Relaxed surfaces of Ni5IrIn3Sn2Pb (Pmm2)

Miller indices refer to the conventional cell with roughly a = 4.4 Å, b = 5.3 Å, c = 9.1 Å. A slab's termination, or an adsorbate's site, needn't be the most stable one. Unless it was free, the lattice is the bulk crystal's, which may come from another functional.

A (100) slab (6 In, 2 Ir, 10 Ni, 2 Pb and 4 Sn atoms), relaxed in RPBE with the first 12 atoms held:
24
Lattice="5.354 0 0 0 9.314 0 0 0 21.2569" pbc="T T F"
In 0 1.546 9.489
In 2.677 2.995 9.489
Pb 2.677 6.282 9.489
In 0 7.845 9.489
Ni 0 0.001 11.768
Sn 2.677 0.015 11.768
Ni 1.323 2.267 11.768
Ni 4.031 2.267 11.768
Sn 0 4.629 11.768
Ir 2.677 4.617 11.768
Ni 1.303 7.04 11.768
Ni 4.051 7.04 11.768
Sn 0 4.646 6.929
Sn 2.677 0.001 6.967
Ni 0 0.007 7.324
Ni 1.336 2.288 7.304
Ni 4.018 2.288 7.304
Ir 2.677 4.624 7.31
Ni 1.316 7.022 7.285
Ni 4.038 7.022 7.285
In 0 1.536 14.149
In 2.677 2.974 14.118
In 0 7.836 14.073
Pb 2.677 6.241 14.231

A (100) slab (6 In, 2 Ir, 10 Ni, 2 Pb and 4 Sn atoms), relaxed in RPBE with the first 12 atoms held:
24
Lattice="5.354 0 0 0 9.314 0 0 0 21.2569" pbc="T T F"
Sn 2.677 0.001 5.717
Sn 0 4.646 5.679
Ni 1.316 7.022 6.035
Ni 4.038 7.022 6.035
Ni 0 0.007 6.074
Ni 1.336 2.288 6.054
Ni 4.018 2.288 6.054
Ir 2.677 4.624 6.06
In 0 1.546 8.239
In 2.677 2.995 8.239
Pb 2.677 6.282 8.239
In 0 7.845 8.239
Ni 0 0.016 10.47
Ni 1.318 2.272 10.476
Ni 4.036 2.272 10.476
Ni 1.323 7.029 10.506
Ni 4.031 7.029 10.506
Sn 0 4.647 10.641
Ir 2.677 4.626 10.558
Sn 2.677 9.312 10.649
In 0 7.844 12.801
In 0 1.538 12.892
In 2.677 2.952 12.861
Pb 2.677 6.248 13.017

A (100) slab (6 In, 2 Ir, 10 Ni, 2 Pb and 4 Sn atoms), relaxed in RPBE with the first 12 atoms held:
24
Lattice="5.354 0 0 0 9.314 0 0 0 21.2569" pbc="T T F"
Pb 2.677 6.241 5.776
In 0 1.536 5.858
In 2.677 2.974 5.889
In 0 7.836 5.934
Ni 0 0.001 8.239
Sn 2.677 0.015 8.239
Ni 1.323 2.267 8.239
Ni 4.031 2.267 8.239
Sn 0 4.629 8.239
Ir 2.677 4.617 8.239
Ni 1.303 7.04 8.239
Ni 4.051 7.04 8.239
In 0 1.543 10.521
In 2.677 3.035 10.509
Pb 2.677 6.257 10.522
In 0 7.828 10.515
Ni 0 0.003 12.676
Ni 1.339 2.29 12.697
Ni 4.015 2.29 12.697
Ir 2.677 4.622 12.715
Ni 1.317 7.017 12.723
Ni 4.037 7.017 12.723
Sn 2.677 9.313 13.027
Sn 0 4.644 13.1

A (100) slab with H added as an adsorbate (1 H, 12 In, 4 Ir, 20 Ni, 4 Pb and 8 Sn atoms), relaxed in RPBE with the first 24 atoms held:
49
Lattice="-10.7079 0 0 -5.354 -9.314 0 0 0 21.2569" pbc="T T F"
Pb -8.031 -3.073 5.776
Pb -2.677 -3.073 5.776
In -10.708 -7.778 5.858
In -5.354 -7.778 5.858
In -13.385 -6.34 5.889
In -8.031 -6.34 5.889
In -10.708 -1.478 5.934
In -5.354 -1.478 5.934
Sn -13.385 -9.299 8.239
Ni -10.708 -9.313 8.239
Sn -8.031 -9.299 8.239
Ni -5.354 -9.313 8.239
Ni -14.739 -7.047 8.239
Ni -12.031 -7.047 8.239
Ni -9.385 -7.047 8.239
Ni -6.677 -7.047 8.239
Ir -13.385 -4.697 8.239
Sn -10.708 -4.685 8.239
Ir -8.031 -4.697 8.239
Sn -5.354 -4.685 8.239
Ni -12.011 -2.274 8.239
Ni -9.405 -2.274 8.239
Ni -6.657 -2.274 8.239
Ni -4.051 -2.274 8.239
In -10.708 -7.765 10.51
In -5.354 -7.765 10.511
In -13.395 -6.287 10.506
In -8.021 -6.287 10.506
Pb -8.04 -3.055 10.508
Pb -2.668 -3.055 10.508
In -10.708 -1.467 10.513
In -5.354 -1.487 10.503
Ni -10.708 -9.312 12.66
Ni -12.049 -7.024 12.686
Ni -9.367 -7.024 12.686
Ir -13.383 -4.69 12.698
Ir -8.033 -4.69 12.698
Ni -9.391 -2.291 12.709
Ni -6.673 -2.302 12.705
Ni -4.035 -2.302 12.705
Ni -1.317 -2.291 12.709
Ni 0 0 12.723
Ni -14.716 -7.016 12.754
Ni -6.699 -7.016 12.754
Sn -7.998 -0.014 13.015
Sn -2.71 -0.014 13.015
Sn -10.708 -4.666 13.066
Sn -5.354 -4.642 13.094
H -5.354 -7.791 13.466

A (100) slab with H added as an adsorbate (1 H, 12 In, 4 Ir, 20 Ni, 4 Pb and 8 Sn atoms), relaxed in RPBE with the first 24 atoms held:
49
Lattice="-10.7079 0 0 -5.354 -9.314 0 0 0 21.2569" pbc="T T F"
Pb -8.031 -3.073 5.776
Pb -2.677 -3.073 5.776
In -10.708 -7.778 5.858
In -5.354 -7.778 5.858
In -13.385 -6.34 5.889
In -8.031 -6.34 5.889
In -10.708 -1.478 5.934
In -5.354 -1.478 5.934
Sn -13.385 -9.299 8.239
Ni -10.708 -9.313 8.239
Sn -8.031 -9.299 8.239
Ni -5.354 -9.313 8.239
Ni -14.739 -7.047 8.239
Ni -12.031 -7.047 8.239
Ni -9.385 -7.047 8.239
Ni -6.677 -7.047 8.239
Ir -13.385 -4.697 8.239
Sn -10.708 -4.685 8.239
Ir -8.031 -4.697 8.239
Sn -5.354 -4.685 8.239
Ni -12.011 -2.274 8.239
Ni -9.405 -2.274 8.239
Ni -6.657 -2.274 8.239
Ni -4.051 -2.274 8.239
In -10.71 -7.772 10.51
In -5.352 -7.772 10.51
In -13.385 -6.271 10.509
In -8.031 -6.277 10.502
Pb -2.677 -3.058 10.524
Pb -8.031 -3.045 10.512
In -10.72 -1.49 10.515
In -5.342 -1.49 10.515
Ni -10.707 -9.306 12.668
Ni -5.355 -9.306 12.668
Ni -14.719 -7.019 12.682
Ni -12.051 -7.019 12.682
Ni -9.373 -7.014 12.687
Ni -6.689 -7.014 12.687
Ir -8.031 -4.681 12.703
Ni -9.393 -2.292 12.715
Ni -6.669 -2.292 12.715
Ir -13.385 -4.692 12.783
Ni -4.042 -2.266 12.772
Ni -1.312 -2.266 12.772
Sn -8.031 -9.271 13.018
Sn -8.031 0.001 13.003
Sn -10.689 -4.681 13.09
Sn -5.373 -4.681 13.09
H -2.677 -3.102 13.577

A (100) slab with S added as an adsorbate (12 In, 4 Ir, 20 Ni, 4 Pb, 1 S and 8 Sn atoms), relaxed in RPBE with the first 24 atoms held:
49
Lattice="-10.7079 0 0 -5.354 -9.314 0 0 0 21.2569" pbc="T T F"
Pb -8.031 -3.073 5.776
Pb -2.677 -3.073 5.776
In -10.708 -7.778 5.858
In -5.354 -7.778 5.858
In -13.385 -6.34 5.889
In -8.031 -6.34 5.889
In -10.708 -1.478 5.934
In -5.354 -1.478 5.934
Sn -13.385 -9.299 8.239
Ni -10.708 -9.313 8.239
Sn -8.031 -9.299 8.239
Ni -5.354 -9.313 8.239
Ni -14.739 -7.047 8.239
Ni -12.031 -7.047 8.239
Ni -9.385 -7.047 8.239
Ni -6.677 -7.047 8.239
Ir -13.385 -4.697 8.239
Sn -10.708 -4.685 8.239
Ir -8.031 -4.697 8.239
Sn -5.354 -4.685 8.239
Ni -12.011 -2.274 8.239
Ni -9.405 -2.274 8.239
Ni -6.657 -2.274 8.239
Ni -4.051 -2.274 8.239
In -10.72 -7.778 10.507
In -5.342 -7.778 10.507
In -13.385 -6.261 10.51
In -8.031 -6.288 10.487
Pb -8.031 -3.04 10.504
In -10.727 -1.501 10.513
In -5.334 -1.501 10.513
Pb -2.677 -3.076 10.577
Ni -16.048 -9.303 12.672
Ni -10.722 -9.303 12.672
Ni -14.707 -7.031 12.688
Ni -12.062 -7.031 12.688
Ni -9.373 -7.025 12.672
Ni -6.689 -7.025 12.672
Ir -8.031 -4.694 12.685
Ni -9.377 -2.301 12.711
Ni -6.684 -2.301 12.711
Ni -11.967 -2.258 12.825
Ni -4.095 -2.258 12.825
Ir -13.385 -4.733 12.892
Sn -8.031 -9.249 12.965
Sn -8.031 -0.013 13.008
Sn -10.659 -4.728 13.073
Sn -5.403 -4.728 13.073
S -2.677 -2.922 14.373

A (100) slab with S added as an adsorbate (12 In, 4 Ir, 20 Ni, 4 Pb, 1 S and 8 Sn atoms), relaxed in RPBE with the first 24 atoms held:
49
Lattice="-10.7079 0 0 -5.354 -9.314 0 0 0 21.2569" pbc="T T F"
Pb -8.031 -3.073 5.776
Pb -2.677 -3.073 5.776
In -10.708 -7.778 5.858
In -5.354 -7.778 5.858
In -13.385 -6.34 5.889
In -8.031 -6.34 5.889
In -10.708 -1.478 5.934
In -5.354 -1.478 5.934
Sn -13.385 -9.299 8.239
Ni -10.708 -9.313 8.239
Sn -8.031 -9.299 8.239
Ni -5.354 -9.313 8.239
Ni -14.739 -7.047 8.239
Ni -12.031 -7.047 8.239
Ni -9.385 -7.047 8.239
Ni -6.677 -7.047 8.239
Ir -13.385 -4.697 8.239
Sn -10.708 -4.685 8.239
Ir -8.031 -4.697 8.239
Sn -5.354 -4.685 8.239
Ni -12.011 -2.274 8.239
Ni -9.405 -2.274 8.239
Ni -6.657 -2.274 8.239
Ni -4.051 -2.274 8.239
In -10.689 -7.754 10.511
In -5.373 -7.754 10.511
In -13.385 -6.299 10.489
Pb -8.031 -3.059 10.501
Pb -2.677 -3.046 10.493
In -10.697 -1.475 10.496
In -5.365 -1.475 10.496
In -8.031 -6.258 10.574
Ni -14.71 -7.013 12.681
Ni -12.059 -7.013 12.681
Ir -13.385 -4.686 12.677
Ni -12.022 -2.29 12.691
Ni -9.377 -2.276 12.705
Ni -6.685 -2.276 12.705
Ni -4.04 -2.29 12.691
Ni -10.694 0 12.666
Ni -5.368 0 12.666
Ni -9.438 -7.057 12.783
Ni -6.624 -7.057 12.783
Ir -8.031 -4.613 12.854
Sn -13.385 -9.291 12.999
Sn -2.677 -0.055 12.953
Sn -10.755 -4.611 13.055
Sn -5.307 -4.611 13.055
S -8.031 -6.395 14.347

A (100) slab with S added as an adsorbate (12 In, 4 Ir, 20 Ni, 4 Pb, 1 S and 8 Sn atoms), relaxed in RPBE with the first 24 atoms held:
49
Lattice="-10.7079 0 0 -5.354 -9.314 0 0 0 21.2569" pbc="T T F"
Pb -8.031 -3.073 5.776
Pb -2.677 -3.073 5.776
In -10.708 -7.778 5.858
In -5.354 -7.778 5.858
In -13.385 -6.34 5.889
In -8.031 -6.34 5.889
In -10.708 -1.478 5.934
In -5.354 -1.478 5.934
Sn -13.385 -9.299 8.239
Ni -10.708 -9.313 8.239
Sn -8.031 -9.299 8.239
Ni -5.354 -9.313 8.239
Ni -14.739 -7.047 8.239
Ni -12.031 -7.047 8.239
Ni -9.385 -7.047 8.239
Ni -6.677 -7.047 8.239
Ir -13.385 -4.697 8.239
Sn -10.708 -4.685 8.239
Ir -8.031 -4.697 8.239
Sn -5.354 -4.685 8.239
Ni -12.011 -2.274 8.239
Ni -9.405 -2.274 8.239
Ni -6.657 -2.274 8.239
Ni -4.051 -2.274 8.239
In -10.708 -7.796 10.523
In -5.354 -7.788 10.491
In -13.376 -6.29 10.495
In -8.041 -6.291 10.495
Pb -8.004 -3.063 10.526
Pb -2.704 -3.063 10.526
In -10.708 -1.523 10.498
In -5.354 -1.478 10.538
Ni -10.708 -0.017 12.648
Ni -14.735 -7.051 12.672
Ni -6.682 -7.051 12.672
Ni -12.056 -7.04 12.691
Ni -9.361 -7.041 12.692
Ir -13.383 -4.724 12.71
Ir -8.035 -4.724 12.71
Ni -12.016 -2.328 12.715
Ni -9.401 -2.328 12.715
Ni -10.709 -9.309 12.772
Ni -6.718 -2.333 12.836
Ni -3.991 -2.332 12.836
Sn -13.445 -9.308 12.962
Sn -7.972 -9.309 12.962
Sn -5.354 -4.76 13.071
Sn -10.709 -4.701 13.087
S -5.355 -1.523 14.358
